Relaxed structures: P42/mnm ZnF2(100) on Pnma CaSnO3(001)

3 cells of ZnF2(100) on 1 of CaSnO3(001), with [01-1] along [100]; the film is strained by +3.6% and −1.7% in the plane and −1.2% along its normal. The learned potential PET-MAD placed the film on the substrate, for up to three pairs of terminations. DFT then relaxed up to 6 Å on each side of the interface, with the rest of the substrate held and the rest of the film rigid, and the same atoms of each slab alone.

The interface (14 Ca, 48 F, 42 O, 14 Sn and 24 Zn atoms), relaxed in r2SCAN+rVV10:
142
Lattice="5.6828 0 0 0 7.8854 0 0 0 50.4" pbc="T T F"
O 1.856 0.077 6.598
O 1.857 3.865 6.598
O 5.346 5.914 6.812
Ca 2.968 5.916 7.078
Ca 2.935 1.973 7.348
Sn 0.146 4.022 7.542
Sn 0.145 7.806 7.54
O 5.314 1.972 7.609
O 3.999 4.301 8.526
O 4.001 7.527 8.525
O 1.009 4.285 9.337
O 1.01 7.541 9.336
O 2.567 1.97 9.619
Sn 2.828 3.944 10.212
Ca 5.336 5.914 10.225
Sn 2.829 7.883 10.211
Ca 0.265 1.972 10.307
O 3.052 5.915 10.785
O 4.504 0.44 11.338
O 4.503 3.503 11.339
O 1.7 0.425 11.906
O 1.7 3.517 11.906
O 0.218 5.914 12.423
Ca 3.147 1.971 12.915
Sn 0 0 12.992
Sn 0 3.943 12.992
Ca 2.535 5.914 13.07
O 5.465 1.971 13.562
O 3.982 4.368 14.079
O 3.982 7.46 14.079
O 1.141 4.368 14.661
O 1.141 7.46 14.661
O 2.624 1.971 15.178
Sn 2.841 0 15.748
Sn 2.841 3.943 15.748
Ca 5.377 5.914 15.67
Ca 0.306 1.971 15.825
O 3.059 5.914 16.317
O 4.542 0.425 16.834
O 4.542 3.517 16.834
O 1.7 0.425 17.416
O 1.7 3.517 17.416
O 0.218 5.914 17.933
Ca 3.147 1.971 18.425
Sn 0 0 18.503
Sn 0 3.943 18.503
Ca 2.535 5.914 18.58
O 5.465 1.971 19.072
O 3.982 4.368 19.589
O 3.982 7.46 19.589
O 1.151 4.38 20.158
O 1.146 7.464 20.169
O 2.615 1.962 20.673
Ca 5.375 5.924 21.127
Sn 2.84 3.933 21.243
Ca 0.326 1.913 21.314
Sn 2.837 7.877 21.285
O 3.097 5.9 21.83
O 4.55 3.438 22.283
O 4.532 0.455 22.355
O 1.672 0.454 22.929
O 1.729 3.511 22.929
O 0.299 5.902 23.335
Ca 3.206 1.993 23.931
Sn 5.672 3.955 23.898
Sn 5.65 7.831 24.015
Ca 2.595 5.832 24.12
O 5.625 1.959 24.695
O 4.042 4.317 24.976
O 4.017 7.4 25.072
F 1.275 7.195 25.481
F 1.106 4.337 25.598
F 2.575 1.86 25.976
Zn 0.735 2.364 26.555
Zn 2.873 7.856 26.599
Zn 4.524 5.031 26.651
F 2.913 5.948 27.415
F 4.894 3.236 27.533
F 1.061 0.699 27.633
F 0.026 5.914 27.909
F 1.941 3.305 28.022
F 3.923 0.653 28.084
Zn 1.733 5.105 28.849
Zn 3.624 2.503 28.912
Zn 5.593 7.76 28.972
F 3.466 4.356 29.77
F 1.569 6.899 29.804
F 5.301 1.709 29.875
F 2.48 1.679 30.302
F 0.601 4.333 30.296
F 4.406 6.946 30.317
Zn 0.816 2.49 31.215
Zn 4.604 5.118 31.215
Zn 2.71 7.747 31.215
F 1.035 0.671 32.142
F 4.824 3.299 32.142
F 2.93 5.928 32.142
F 3.875 0.67 32.605
F 1.981 3.298 32.605
F 0.087 5.927 32.605
Zn 3.656 2.488 33.528
Zn 1.762 5.117 33.528
Zn 5.551 7.745 33.528
F 5.331 1.679 34.453
F 3.437 4.308 34.453
F 1.542 6.936 34.453
F 2.488 1.679 34.914
F 0.594 4.307 34.914
F 4.382 6.936 34.914
Zn 0.816 2.49 35.841
Zn 4.604 5.118 35.841
Zn 2.71 7.747 35.841
F 1.035 0.671 36.767
F 4.824 3.299 36.767
F 2.93 5.928 36.767
F 3.875 0.67 37.23
F 1.981 3.298 37.23
F 0.087 5.927 37.23
Zn 3.656 2.488 38.154
Zn 1.762 5.117 38.154
Zn 5.551 7.745 38.154
F 5.342 1.694 39.058
F 3.447 4.322 39.058
F 1.553 6.95 39.058
F 2.501 1.698 39.564
F 0.607 4.327 39.564
F 4.396 6.955 39.564
Zn 0.811 2.487 40.468
Zn 4.599 5.115 40.468
Zn 2.705 7.744 40.468
F 0.994 0.63 41.352
F 4.782 3.258 41.352
F 2.888 5.887 41.352
F 3.774 0.614 41.942
F 1.88 3.242 41.942
F 5.669 5.871 41.942
Zn 3.724 2.484 42.833
Zn 1.829 5.112 42.833
Zn 5.618 7.741 42.833
F 5.131 1.479 43.774
F 3.237 4.107 43.774
F 1.343 6.736 43.774

The strained slab of P42/mnm ZnF2(100) alone (48 F and 24 Zn atoms), relaxed in r2SCAN+rVV10:
72
Lattice="5.6828 0 0 0 7.8854 0 0 0 32" pbc="T T F"
F 2.301 1.465 6.922
F 0.407 4.093 6.923
F 4.197 6.723 6.922
Zn 0.901 2.477 7.865
Zn 4.69 5.106 7.864
Zn 2.796 7.734 7.865
F 0.921 0.602 8.739
F 4.71 3.232 8.74
F 2.816 5.859 8.739
F 3.834 0.621 9.348
F 1.938 3.249 9.348
F 0.045 5.879 9.347
Zn 3.659 2.484 10.226
Zn 1.765 5.112 10.226
Zn 5.554 7.741 10.226
F 5.35 1.697 11.122
F 3.457 4.325 11.122
F 1.563 6.954 11.122
F 2.509 1.692 11.632
F 0.614 4.32 11.631
F 4.403 6.948 11.631
Zn 0.82 2.485 12.533
Zn 4.609 5.113 12.533
Zn 2.714 7.742 12.533
F 1.04 0.665 13.459
F 4.828 3.294 13.459
F 2.934 5.922 13.459
F 3.88 0.664 13.922
F 1.985 3.293 13.922
F 0.091 5.921 13.922
Zn 3.661 2.483 14.846
Zn 1.766 5.111 14.846
Zn 5.555 7.74 14.846
F 5.335 1.674 15.77
F 3.441 4.303 15.77
F 1.547 6.931 15.77
F 2.492 1.673 16.232
F 0.598 4.302 16.232
F 4.387 6.93 16.232
Zn 0.82 2.485 17.158
Zn 4.609 5.113 17.158
Zn 2.714 7.742 17.158
F 1.04 0.665 18.085
F 4.828 3.294 18.085
F 2.934 5.922 18.085
F 3.88 0.664 18.547
F 1.985 3.293 18.547
F 0.091 5.921 18.547
Zn 3.661 2.483 19.471
Zn 1.766 5.111 19.471
Zn 5.555 7.74 19.471
F 5.346 1.688 20.376
F 3.452 4.316 20.376
F 1.558 6.945 20.376
F 2.506 1.693 20.882
F 0.611 4.322 20.882
F 4.4 6.95 20.882
Zn 0.815 2.481 21.786
Zn 4.603 5.11 21.786
Zn 2.709 7.738 21.786
F 0.998 0.624 22.67
F 4.787 3.253 22.67
F 2.892 5.881 22.67
F 3.779 0.609 23.26
F 1.885 3.237 23.26
F 5.673 5.865 23.26
Zn 3.728 2.479 24.151
Zn 1.833 5.107 24.151
Zn 5.622 7.736 24.151
F 5.136 1.474 25.091
F 3.241 4.102 25.091
F 1.347 6.731 25.091
